Relaxed structures: amorphous In8Se92

A learned potential made each cell by melting and quenching, and DFT then relaxed it at 0 K.

A cell of the glass, with its volume free (In8Se92), relaxed in r2SCAN+rVV10:
100
Lattice="14.5048 0 0 0 14.5048 0 0 0 14.5048" pbc="T T T"
Se 5.75 2.981 0.066
Se 11.413 7.317 0.185
Se 1.88 9.273 0.215
Se 7.336 1.211 0.27
Se 5.575 9.669 0.269
Se 8.593 12.314 0.812
Se 1.409 4.049 0.898
Se 13.07 8.824 0.874
Se 0.954 11.33 0.934
Se 10.223 14 1.246
Se 12.238 12.835 1.362
Se 8.507 8.804 1.736
Se 6.364 6.454 2.05
Se 10.771 2.559 2.15
Se 0.61 5.92 2.097
Se 3.556 13.874 2.183
Se 8.646 3.683 2.319
Se 12.431 4.275 2.301
Se 7.003 12.612 2.402
Se 4.841 1.195 2.914
Se 4.765 4.916 2.865
Se 12.807 9.088 3.188
Se 3.654 10.127 3.504
Se 9.492 10.121 3.624
In 11.9 11.669 3.632
Se 13.873 1.644 3.872
Se 1.341 9.457 3.928
Se 3.197 2.436 4.073
Se 10.63 6.945 4.138
Se 7.872 2.62 4.197
Se 1.359 5.4 4.254
Se 7.547 11.157 4.312
Se 3.515 6.309 4.368
Se 0.613 12.401 4.446
Se 12.018 5.156 4.486
In 11.362 1.486 4.62
Se 8.285 6.286 4.783
Se 10.58 13.588 5.202
Se 0.26 0.111 5.424
Se 4.415 11.12 5.426
Se 13.535 11.201 5.77
Se 8.372 4.359 5.946
Se 1.508 8.356 6.007
Se 4.298 2.819 6.132
Se 7.052 0.331 6.341
Se 5.777 9.304 6.327
Se 4.801 0.658 6.873
Se 11.084 2.764 6.945
Se 13.339 7.483 6.895
In 12.581 13.423 7.001
Se 0.194 3.893 7.49
Se 8.996 10.528 7.679
Se 10.994 7.065 7.757
Se 2.093 5.233 7.994
In 1.852 10.11 8.003
Se 1.713 12.705 7.959
Se 7.889 1.5 8.32
Se 0.496 1.748 8.384
Se 11.686 1.149 8.485
Se 11.036 11.474 8.461
Se 7.121 5.857 8.566
Se 5.578 9.716 8.584
In 12.252 9.222 8.892
In 0.371 6.846 9.062
Se 14.2 13.036 9.109
Se 9.456 0.176 9.266
Se 3.63 8.65 9.343
Se 4.544 12.841 9.415
Se 5.285 4.744 9.526
Se 0.172 9.354 9.936
In 8.582 9.508 10.048
Se 4.063 0.558 10.062
Se 6.849 12.797 10.054
In 10.687 6.275 10.306
Se 7.935 6.948 10.491
Se 0.903 2.248 10.716
Se 13.383 5.462 10.746
Se 6.206 3.137 10.948
Se 10.141 3.761 10.881
Se 10.915 8.805 11.238
Se 2.101 0.39 11.416
Se 7.181 11.067 11.623
Se 12.853 0.284 11.847
Se 1.895 7.022 11.87
Se 2.884 4.934 12.202
Se 11.507 12.977 12.303
Se 13.204 11.234 12.357
Se 14.171 6.782 12.576
Se 6.78 0.106 12.804
Se 6.799 4.311 12.959
Se 10.462 3.809 13.192
Se 0.528 12.275 13.289
Se 3.701 9.931 13.408
Se 5.006 13.134 13.416
Se 12.791 3.509 13.569
Se 13.203 1.255 14.019
Se 9.74 8.93 14.303
Se 5.997 7.357 14.389
Se 3.29 14.39 14.406
Se 3.349 5.045 14.497

A cell of the glass, with its volume free (In8Se92), relaxed in r2SCAN+rVV10:
100
Lattice="14.4693 0 0 0 14.4693 0 0 0 14.4693" pbc="T T T"
Se 3.887 3.479 0.229
In 1.636 11.436 0.263
Se 13.449 5.601 0.699
Se 0.989 6.993 0.703
Se 13.393 11.724 0.699
Se 3.008 9.336 1.038
Se 8.559 1.157 1.148
Se 6.821 6.166 1.323
Se 2.99 13.508 1.414
Se 8.792 9.859 1.468
Se 9.345 13.402 1.509
Se 10.897 3.985 2.001
Se 6.608 10.652 2.081
Se 1.995 5.604 2.213
Se 0.021 0.071 2.337
Se 5.085 3.18 2.294
Se 12.188 0.614 2.424
Se 8.515 6.536 2.874
Se 12.541 2.921 3.194
Se 12.019 7.847 3.182
Se 3.687 12.35 3.313
Se 4.599 7.748 3.385
Se 3.609 1.838 3.461
Se 9.178 4.414 3.631
Se 8.672 13.378 3.772
Se 14.246 8.151 3.918
Se 6.084 9.537 4.042
Se 1.933 11.027 3.972
Se 12.558 11.423 3.956
Se 0.79 6.112 4.368
In 0.114 13.1 4.554
Se 7.227 2.086 4.666
In 11.056 13.434 4.773
Se 2.789 3.552 4.967
Se 10.652 8.099 5.087
Se 4.666 6.633 5.433
Se 5.724 0.509 5.504
Se 6.619 4.146 5.694
Se 0.901 2.476 5.777
Se 2.347 13.577 6.035
Se 12.965 0.159 6.197
Se 11.826 5.455 6.236
In 11.799 10.122 6.221
Se 11.817 3.127 6.454
Se 7.457 13.757 6.65
Se 3.123 7.834 6.714
Se 6.212 11.736 6.93
Se 8.411 4.945 6.974
Se 14.438 9.974 6.951
Se 10.237 12.038 7.103
Se 1.892 0.97 7.324
Se 13.965 5.729 7.324
Se 4.704 9.16 7.955
In 12.392 12.973 8.175
Se 9.476 1.381 8.275
Se 3.576 4.003 8.254
In 13.724 7.966 8.623
Se 0.123 11.656 8.634
Se 11.064 3.111 8.719
Se 3.075 10.614 8.773
Se 11.242 8.748 8.857
Se 8.225 9.621 8.996
Se 7.71 4.716 9.206
Se 2.188 5.635 9.176
Se 6.685 11.418 9.21
Se 4.794 14.23 9.321
Se 6.148 6.462 9.395
Se 6.038 1.797 9.457
Se 13.548 1.692 10.124
Se 0.435 4.467 10.244
Se 9.617 0.214 10.274
Se 4.413 3.19 10.377
Se 7.369 8.116 10.543
Se 11.332 10.516 10.45
Se 11.955 14.179 10.492
Se 0.844 0.388 10.765
Se 0.165 8.05 11.022
In 2.481 9.39 10.993
Se 4.139 14.073 11.577
Se 12.034 5.506 11.728
Se 10.345 3.936 11.938
In 13.457 10.352 11.998
Se 1.434 11.54 12.119
Se 3.916 7.653 12.248
Se 1.528 4.409 12.421
Se 4.865 12.042 12.5
Se 6.602 4.729 12.553
Se 8.596 11.331 12.615
Se 1.218 0.752 13.156
Se 11.264 2.077 13.163
Se 12.641 12.792 13.215
Se 5.577 2.719 13.292
Se 9.111 1.153 13.359
Se 0.227 2.83 13.53
Se 8.453 9.231 13.725
Se 6.894 12.531 13.671
Se 11.944 6.705 13.792
Se 4.74 9.057 13.935
Se 8.282 5.264 14.073
Se 13.022 9.447 14.463

A cell of the glass, with its volume free (In8Se92), relaxed in r2SCAN+rVV10:
100
Lattice="14.51 0 0 0 14.51 0 0 0 14.51" pbc="T T T"
Se 8.275 11.935 0.037
Se 5.913 7.67 0.295
Se 9.873 2.687 0.383
Se 11.873 11.753 0.454
Se 4.635 1.713 0.631
Se 13.565 10.029 0.683
In 14.268 4.829 0.847
Se 1.163 7.101 1.047
Se 6.757 13.329 1.142
Se 10.063 0.591 1.448
Se 9.328 6.352 1.433
Se 11.119 7.815 1.411
Se 6.372 3.001 1.491
Se 1.34 3.066 2.238
Se 12.123 3.905 2.216
Se 13.646 14.15 2.298
Se 10.689 11.463 2.425
Se 3.895 5.567 2.593
Se 3.303 9.541 2.762
Se 7.489 9.422 2.855
Se 1.113 12.929 2.974
In 5.268 7.86 3.172
In 6.336 11.771 3.19
Se 8.682 0.605 3.362
Se 5.345 3.872 3.419
In 13.66 2.114 3.52
Se 13.788 7.524 3.522
Se 0.06 11.023 3.887
Se 3.856 11.466 3.998
In 11.816 13.09 4.126
In 1.854 4.59 4.343
In 12.519 5.37 4.358
Se 3.019 1.267 4.687
Se 1.335 7.337 4.678
Se 9.812 2.075 4.801
Se 5.186 0.356 5.113
Se 11.061 8.498 5.249
In 8.661 9.51 5.195
Se 10.297 6.293 5.341
Se 6.33 6.514 5.349
Se 11.836 0.98 5.352
Se 7.257 12.61 5.535
Se 14.134 3.8 5.67
Se 9.535 11.963 5.66
Se 1.498 14.343 5.714
Se 13.441 11.839 5.758
Se 3.57 4.313 6.302
Se 4.138 6.562 6.36
Se 6.455 1.813 6.481
Se 7.388 8.066 6.942
Se 0.92 7.375 7.053
Se 1.541 9.61 7.411
Se 5.183 10.304 7.621
Se 9.259 4.124 7.811
Se 1.675 0.738 7.971
Se 4.214 12.434 8.229
Se 10.353 2.039 8.314
Se 12.249 6.378 8.322
Se 10.634 9.745 8.461
Se 6.319 1.247 8.709
Se 8.408 10.039 8.746
Se 7.553 13.66 8.726
Se 14.292 10.288 8.96
Se 14.408 14.183 8.971
Se 0.341 3.8 9.208
Se 4.18 8.886 9.205
Se 5.452 4.466 9.323
Se 10.192 5.594 9.302
Se 3.476 5.597 9.903
Se 13.833 5.877 9.917
Se 0.731 12.134 9.964
Se 7.496 7.346 10.399
Se 11.474 8.85 10.539
Se 4.522 12.391 10.478
Se 10.801 2.009 10.563
Se 6.939 12.934 10.786
Se 1.944 4.075 10.876
Se 5.705 8.778 10.971
Se 11.139 12.463 11.003
Se 6.887 5.138 11.059
Se 8.857 1.06 11.626
Se 4.108 0.778 11.77
Se 1.874 0.1 12.049
Se 10.597 10.403 12.063
Se 12.945 13.426 12.081
Se 14.05 3.601 13.049
Se 14.434 10.132 13.035
Se 6.87 10.799 13.007
Se 4.123 2.741 13.075
Se 10.789 5.44 13.072
Se 8.16 2.581 13.221
Se 11.813 0.658 13.361
Se 2.09 11.016 13.4
Se 4.404 6.303 13.488
Se 2.37 7.369 13.513
Se 8.824 6.636 13.623
Se 12.371 6.914 13.992
Se 1.852 13.272 13.989
Se 13.779 1.563 14.224
Se 5.241 9.9 14.438

A cell of the glass, with its volume free (In8Se92), relaxed in r2SCAN+rVV10:
100
Lattice="14.496 0 0 0 14.496 0 0 0 14.496" pbc="T T T"
Se 7.766 2.089 0.217
Se 2.554 12.291 0.328
Se 4.438 3.899 0.435
Se 9.308 11.388 0.412
Se 3.186 5.873 0.492
Se 14.223 3.877 0.635
Se 6.834 8.898 0.75
Se 5.756 12.16 0.796
Se 5.28 14.467 0.826
Se 9.733 5.888 1.112
Se 9.173 9.093 1.122
Se 12.322 8.966 1.355
Se 1.274 2.278 1.594
Se 1.878 10.516 1.734
Se 12.675 11.252 1.663
Se 11.118 14.327 1.666
Se 0.074 5.877 1.758
Se 7.866 12.464 1.867
Se 11.551 2.175 2.046
Se 5.997 4.104 2.202
Se 3.634 0.298 2.445
Se 6.006 8.324 2.897
Se 0.213 0.752 2.977
Se 12.453 5.901 2.996
Se 0.141 11.406 2.992
Se 9.213 5.837 3.435
Se 12.43 8.12 3.629
In 5.071 2.168 3.692
Se 2.07 4.638 3.845
Se 8.746 3.622 3.999
Se 4.695 11.564 3.996
Se 10.927 2.658 4.21
Se 2.96 6.767 4.257
Se 6.526 10.134 4.28
Se 10.257 10.918 4.557
Se 9.641 13.171 4.649
Se 7.037 0.919 4.783
Se 14.263 1.801 5.103
Se 3.165 3.096 5.231
Se 6.158 6.528 5.512
In 5.678 13.432 5.621
Se 12.236 11.004 5.792
Se 13.137 14.364 5.778
Se 1.928 12.502 6.139
Se 13.717 5.255 6.172
Se 0.57 8.774 6.262
Se 2.365 7.366 6.48
Se 7.834 7.857 6.482
Se 3.363 14.369 6.475
Se 9.693 6.446 6.597
Se 13.117 7.388 6.82
Se 9.129 13.364 6.964
Se 5.708 3.361 7.279
Se 7.231 12.024 7.258
Se 0.123 13.351 7.337
Se 5.172 5.646 7.454
Se 11.083 3.207 7.589
Se 14.236 3.886 8.09
Se 2.073 3.769 8.181
In 11.171 11.489 8.154
In 9.094 4.685 8.468
Se 9.431 9.568 8.695
Se 5.351 9.056 8.944
Se 10.714 1.373 9.017
Se 7.162 3.025 9.089
Se 5.148 14.051 9.085
Se 13.332 10.294 9.328
Se 3.111 9.034 9.571
Se 2.658 5.306 9.907
Se 2.899 0.092 9.956
Se 12.1 6.001 10.025
In 11.468 8.527 10.087
Se 2.642 11.281 10.144
Se 10.672 12.974 10.344
Se 14.166 0.237 10.661
Se 9.06 6.093 10.72
Se 6.669 14.103 10.833
In 8.98 11.003 10.906
Se 6.426 8.619 11.003
Se 6.729 6.289 11.084
Se 11.06 2.185 11.152
Se 13.45 2.329 11.371
Se 3.95 4.051 11.37
Se 0.215 8.084 11.431
In 12.594 11.455 11.602
Se 6.696 11.919 11.766
Se 3.298 0.542 12.201
Se 12.31 5.599 12.315
Se 10.73 9.635 12.41
Se 2.361 2.674 12.48
Se 14.206 13.306 12.533
Se 0.145 6.082 12.577
In 2.17 10.856 12.649
Se 3.782 7.037 12.983
Se 8.236 3.823 13.103
Se 14.351 9.682 13.148
Se 8.597 0.325 13.438
Se 10.944 0.125 13.861
Se 3.906 9.179 13.863
Se 7.75 5.753 14.306

A cell of the glass, with its volume free (In8Se92), relaxed in r2SCAN+rVV10:
100
Lattice="14.4183 0 0 0 14.4183 0 0 0 14.4183" pbc="T T T"
Se 7.407 8.273 0.02
Se 6.323 4.592 0.131
Se 3.07 12.328 0.063
Se 13.984 11.626 0.16
Se 1.934 8.812 0.471
Se 5.925 0.179 0.603
Se 11.995 10.435 0.751
Se 10.881 3.835 1.004
Se 10.724 6.111 1.616
Se 0.343 0.652 1.671
Se 8.793 3.141 1.93
Se 6.103 8.902 1.893
Se 9.051 12.957 1.866
Se 5.408 5.418 2.156
Se 14.228 5.205 2.446
Se 11.122 11.767 2.422
Se 2.095 5.657 2.642
Se 2.44 7.988 2.637
Se 12.768 0.326 2.807
Se 3.56 2.432 2.911
Se 5.313 12.561 3.21
Se 2.104 12.255 3.285
Se 0.201 10.969 3.396
Se 9.118 9.455 3.479
Se 9.208 0.012 3.634
Se 5.499 3.643 3.627
Se 7.321 7.84 3.575
Se 12.752 8.089 3.705
Se 12.391 2.35 4.031
Se 8.962 4.168 4.035
Se 3.926 10.933 4.189
Se 13.197 5.853 4.437
Se 3.383 1.05 4.782
Se 5.426 14.248 4.839
Se 10.828 8.744 4.893
Se 14.331 2.702 5.166
Se 8.343 12.789 5.304
Se 13.444 11.494 5.356
Se 4.633 7.43 5.501
Se 9.28 2.52 5.725
Se 2.774 8.49 6.427
Se 8.267 6.847 6.622
Se 13.747 9.471 6.552
Se 6.636 10.553 6.558
Se 7.149 2.597 6.731
Se 14.407 0.856 6.796
Se 2.483 13.064 7.006
Se 12.293 0.135 7.061
Se 11.052 4.758 7.189
Se 8.725 13.657 7.447
In 4.511 11.603 7.621
In 6.104 8.114 7.711
Se 10.125 10.182 7.664
Se 12.019 6.814 7.861
In 7.448 4.815 8.042
Se 6.665 0.13 8.352
Se 3.567 9.218 8.526
Se 12.539 3.442 8.564
Se 5.073 5.625 8.738
Se 14.339 10.178 8.732
In 9.585 7.801 8.893
Se 11.458 1.471 8.968
In 8.005 11.121 8.995
Se 1.494 13.142 9.142
Se 1.776 3.928 9.164
In 11.89 10.577 9.557
Se 5.779 12.718 9.685
Se 4.948 2.422 9.938
Se 9.202 5.132 9.98
Se 7.247 8.753 10.04
Se 0.976 7.388 10.081
Se 0.78 2.215 10.423
Se 11.258 12.972 10.37
Se 2.382 0.483 10.469
In 12.896 6.783 10.504
Se 8.569 1.518 10.699
Se 2.037 5.482 10.956
Se 11.056 8.588 11.1
Se 9.182 12.232 11.165
In 5.424 5.928 11.302
Se 6.491 2.334 11.546
Se 12.72 4.396 11.549
Se 1.643 10.272 11.862
Se 7.988 5.509 11.966
Se 3.351 11.856 12.126
Se 4.628 8.279 12.203
Se 14.144 11.611 12.215
Se 9.623 2.458 12.647
Se 12.866 0.456 12.769
Se 4.452 4.24 13.144
Se 6.957 13.618 13.142
Se 6.527 11.315 13.166
Se 10.698 0.654 13.686
Se 13.579 5.094 13.695
Se 3.228 7.164 13.743
Se 13.121 7.357 13.749
Se 8.566 10.183 13.799
Se 10.72 7.253 14.015
Se 14.246 1.822 14.088
Se 3.624 0.154 14.417

A cell of the glass, with its volume free (In8Se92), relaxed in r2SCAN+rVV10:
100
Lattice="14.4837 0 0 0 14.4837 0 0 0 14.4837" pbc="T T T"
Se 8.505 0.064 0.12
Se 5.149 8.178 0.182
Se 12.873 11.37 0.469
Se 12.696 8.099 0.639
Se 13.475 13.664 0.593
Se 4.876 2.088 0.904
Se 4.163 12.132 0.956
Se 13.339 2.693 1.152
Se 10.66 11.388 1.209
Se 2.222 4.441 1.602
Se 14.422 4.798 1.564
Se 6.624 3.141 1.916
Se 2.286 11.548 2.143
Se 8.168 6.318 2.154
Se 4.748 8.603 2.477
Se 5.305 13.544 2.511
Se 2.525 9.143 2.66
Se 10.605 3.763 2.843
Se 9.397 8.315 2.831
Se 13.323 7.786 2.875
Se 13.78 13.68 2.961
Se 12.38 2.192 3.223
Se 7.716 1.437 3.259
Se 13.966 10.09 3.308
Se 1.265 0.46 3.418
Se 7.126 10.526 3.548
Se 10.843 11.094 3.627
Se 8.847 12.166 4.076
Se 8.914 3.19 4.336
Se 5.472 12.017 4.287
Se 2.177 6.378 4.466
Se 1.726 4.17 5.093
Se 6.135 5.476 5.093
Se 8.843 7.955 5.073
Se 10.172 6.072 5.479
Se 10.215 0.555 5.558
Se 13.856 10.366 5.624
Se 0.611 0.534 5.658
Se 5.266 3.373 5.788
Se 4.769 0.349 6.308
Se 4.767 8.494 6.31
Se 0.949 7.188 6.381
Se 1.404 9.463 6.448
Se 1.638 13.041 6.486
Se 11.277 13.199 6.564
Se 6.759 13.658 6.73
Se 3.256 3.862 6.854
Se 12.136 3.78 6.958
Se 6.138 6.673 7.091
Se 5.887 10.344 7.097
Se 9.469 11.769 7.213
In 10.052 2.293 7.512
Se 12.702 7.824 7.797
Se 3.268 13.915 7.896
Se 8.339 4.301 8.024
In 10.812 5.934 8.097
Se 7.435 0.223 8.731
Se 14.108 0.82 8.742
Se 13.411 11.342 8.732
Se 9.124 8.125 8.797
Se 0.538 4.581 9.198
Se 3.108 7.067 9.224
Se 4.692 10.557 9.21
In 11.362 9.663 9.328
In 11.982 13.582 9.347
In 12.716 3.027 9.517
Se 9.723 11.805 9.601
Se 10.541 1.334 9.901
Se 5.118 3.75 9.921
In 13.658 6.891 10.088
Se 7.444 3.719 10.151
Se 5.67 14.122 10.17
Se 1.72 12.416 10.51
Se 11.545 5.237 10.577
Se 6.086 11.794 10.557
Se 1.594 7.986 10.697
Se 4.325 5.764 10.876
Se 8.483 7.274 10.887
In 0.177 0.206 11.223
Se 1.275 3.885 11.328
In 13.995 10.924 11.412
Se 12.306 8.845 11.647
Se 7.152 8.933 11.84
Se 12.641 13.203 12.009
Se 3.642 1.827 12.169
Se 13.907 2.637 12.18
Se 2.921 12.653 12.544
Se 8.416 13.409 12.546
Se 9.797 11.499 12.744
Se 10.186 3.11 12.961
Se 5.606 1.202 13.245
Se 2.114 0.253 13.257
Se 1.054 10.09 13.517
Se 8.433 9.792 13.62
Se 2.905 5.237 13.908
Se 0.313 7.934 13.995
Se 10.684 5.104 14.098
Se 10.5 1.277 14.411
Se 8.68 6.286 14.374
Se 5.081 5.84 14.473
